Relaxed structures from a DFT study of gaseous HfMe2; name: dimethylhafnium

They can include metastable forms and fragments. An ion may have rearranged or come apart. Learned potentials proposed many of the starting structures.

The neutral form of HfMe2 (2 C, 6 H and 1 Hf atoms, singlet), relaxed in ωB97X-D3(BJ):
9
pbc="F F F"
Hf 0.164 -0.05 -0.914
C -1.511 1.184 -0.294
H -1.775 1.317 0.758
H -1.313 2.18 -0.727
H -2.389 0.768 -0.819
C 1.498 -1.178 0.377
H 1.413 -2.225 0.037
H 1.4 -1.164 1.464
H 2.513 -0.83 0.118

The cation of HfMe2 (2 C, 6 H and 1 Hf atoms, charge +1, doublet), relaxed in ωB97X-D3(BJ):
9
pbc="F F F"
Hf -0.508 0.459 -1.147
C 1.527 0.132 -0.636
H 1.636 -0.717 0.046
H 2.12 -0.069 -1.54
H 1.94 1.023 -0.142
C -1.535 -0.125 0.618
H -0.923 0.034 1.513
H -1.794 -1.191 0.565
H -2.463 0.453 0.723

The anion of HfMe2 (2 C, 6 H and 1 Hf atoms, charge -1, doublet), relaxed in ωB97X-D3(BJ):
9
pbc="F F F"
Hf 0.574 0.56 0.257
C -1.431 0.826 1.222
H -2.268 0.141 1.052
H -1.75 1.848 0.942
H -1.208 0.844 2.307
C 1.359 -0.898 -1.253
H 0.743 -1.695 -1.682
H 1.741 -0.267 -2.079
H 2.24 -1.359 -0.767
